Relaxed point defects in SiGe (F-43m)

Each is one defect in a periodic cell, named by the atoms that it adds and removes. Nearby atoms may have rearranged, and its site needn't be the most stable one. Unless it was free, the lattice is the bulk crystal's, which may come from another functional.

One interstitial H atom (Ge27HSi27, charge +1), loosely relaxed in r2SCAN+rVV10:
55
Lattice="-8.2975 0 8.2975 0 8.2975 8.2975 -8.2975 8.2975 0" pbc="T T T"
Si -2.766 0.012 2.763
Si -0.038 2.833 2.839
Si -2.767 5.517 2.775
Si -5.495 8.226 2.805
Ge -4.154 4.138 4.15
Ge -6.93 6.892 4.164
Ge -9.683 9.671 4.16
Si -5.524 0.011 5.522
Si -11.057 5.532 5.529
Si -5.538 5.51 5.542
Si -0.014 5.531 5.536
Si -8.294 8.296 5.539
Si -2.805 8.273 5.498
Si -11.066 11.061 5.539
Si -5.533 11.058 5.542
Ge -6.935 4.139 6.92
Ge -9.677 6.91 6.908
Ge -4.161 6.904 6.912
Ge -12.439 9.668 6.917
Ge -6.914 9.676 6.915
Ge -9.68 12.438 6.918
Si -0.194 8.119 8.08
Si -5.477 2.815 8.284
Si -8.296 5.536 8.302
Si -2.771 5.525 8.294
Si -11.053 8.293 8.298
Si -5.532 8.294 8.298
Si -8.296 11.057 8.3
Si -2.773 11.058 8.304
Si -5.525 13.809 8.306
H -16.048 9.192 8.901
Ge -9.682 4.153 9.664
Ge -12.426 6.896 9.66
Ge -6.913 6.916 9.676
Ge -9.677 9.676 9.675
Ge -4.154 9.677 9.674
Ge -6.912 12.434 9.676
Ge -12.423 12.469 9.691
Ge -9.709 15.178 9.696
Ge -14.979 9.916 9.946
Si -5.527 5.546 11.065
Si -8.298 8.293 11.061
Si -11.057 11.057 11.059
Si -5.531 11.056 11.067
Si -8.289 13.815 11.06
Ge -9.68 6.911 12.434
Ge -12.454 9.69 12.436
Ge -6.917 9.674 12.437
Ge -9.681 12.444 12.439
Ge -12.435 15.217 12.443
Ge -15.19 12.478 12.473
Si -8.297 11.055 13.818
Ge -9.755 9.702 15.134
Ge -12.438 12.444 15.201
Ge -15.165 15.178 15.175

One interstitial H atom (Ge27HSi27, charge -1), relaxed in r2SCAN+rVV10:
55
Lattice="-8.2975 0 8.2975 0 8.2975 8.2975 -8.2975 8.2975 0" pbc="T T T"
Si -8.037 8.041 0.287
H -7.166 7.176 1.308
Ge -4.178 4.174 4.112
Ge -6.949 6.942 4.105
Ge -9.698 9.692 4.123
Si -2.79 2.788 5.504
Si -5.569 5.563 5.494
Si -8.316 8.31 5.518
Ge -6.939 4.171 6.873
Ge -9.7 6.926 6.895
Ge -4.178 6.933 6.874
Ge -12.472 9.709 6.894
Ge -6.932 9.694 6.895
Ge -9.712 12.472 6.895
Si -5.544 2.823 8.28
Si -8.313 5.543 8.285
Si -2.828 5.541 8.28
Si -11.083 8.318 8.278
Si -5.549 8.307 8.286
Si -8.323 11.08 8.277
Ge -12.477 6.933 9.639
Ge -6.939 12.474 9.636
Ge -9.705 4.155 9.655
Ge -6.931 6.925 9.669
Ge -9.7 9.696 9.663
Ge -4.161 9.702 9.652
Ge -15.175 9.781 9.694
Ge -12.463 12.458 9.674
Ge -9.782 15.176 9.69
Si -11.089 5.556 11.029
Si -13.843 8.318 11.044
Si -5.561 11.087 11.026
Si -8.327 13.838 11.041
Si -8.311 2.802 11.06
Si -5.548 5.544 11.065
Si -8.314 8.312 11.055
Si -2.808 8.306 11.058
Si -11.077 11.072 11.071
Ge -9.711 6.929 12.425
Ge -12.429 9.663 12.447
Ge -6.932 9.71 12.425
Ge -9.67 12.427 12.446
Ge -15.224 12.455 12.45
Ge -12.46 15.222 12.45
Si -8.319 5.55 13.806
Si -5.552 8.317 13.805
Si -13.824 11.062 13.816
Si -11.067 13.819 13.815
Si -11.03 8.325 13.869
Si -8.332 11.023 13.868
Ge -15.187 15.187 15.149
Ge -12.413 12.409 15.202
Ge -9.518 9.508 15.336
Si -13.809 13.806 16.541
Si -11.004 10.999 16.551

One interstitial H atom (Ge27HSi27, atomic moments summing to 0.4 μB), loosely relaxed in r2SCAN+rVV10:
55
Lattice="-8.2975 0 8.2975 0 8.2975 8.2975 -8.2975 8.2975 0" pbc="T T T"
Si -5.531 5.528 0.006
Si -2.768 0.004 2.771
Si -5.53 2.763 2.77
Si -0.018 2.818 2.818
Si -2.763 5.528 2.771
Si -5.497 8.266 2.799
Ge -6.921 6.908 4.145
Ge -9.676 9.675 4.145
Ge -4.147 4.144 4.151
Si -5.532 0.007 5.538
Si -5.534 5.528 5.536
Si -8.295 8.296 5.534
Si -2.79 8.295 5.508
Si -11.054 11.062 5.538
Si -5.535 11.06 5.534
Si -8.296 13.833 5.537
Ge -6.922 4.145 6.911
Ge -9.679 6.912 6.909
Ge -4.146 6.909 6.908
Ge -12.442 9.679 6.912
Ge -6.913 9.679 6.915
Ge -9.678 12.454 6.913
Si -0.254 8.073 8.073
Si -5.475 2.823 8.287
Si -8.295 5.531 8.3
Si -11.06 8.297 8.3
Si -5.53 8.289 8.296
Si -8.301 11.062 8.298
Si -2.77 11.061 8.3
Si -11.062 13.83 8.302
H -15.986 9.055 8.926
Ge -9.681 4.146 9.671
Ge -12.441 6.908 9.672
Ge -6.91 6.911 9.679
Ge -9.682 9.683 9.68
Ge -4.151 9.675 9.675
Ge -6.916 12.441 9.676
Ge -12.429 12.468 9.673
Ge -9.723 15.17 9.698
Ge -14.946 9.949 9.921
Si -8.3 8.293 11.061
Si -11.072 11.063 11.063
Si -13.828 13.825 11.068
Si -8.297 13.822 11.066
Ge -9.68 6.914 12.442
Ge -12.45 9.676 12.443
Ge -6.917 9.676 12.441
Ge -9.682 12.44 12.441
Ge -12.451 15.216 12.445
Ge -15.215 12.468 12.467
Si -8.299 11.056 13.829
Si -11.064 13.828 13.827
Ge -9.746 9.699 15.146
Ge -12.449 12.444 15.206
Ge -15.188 15.183 15.181
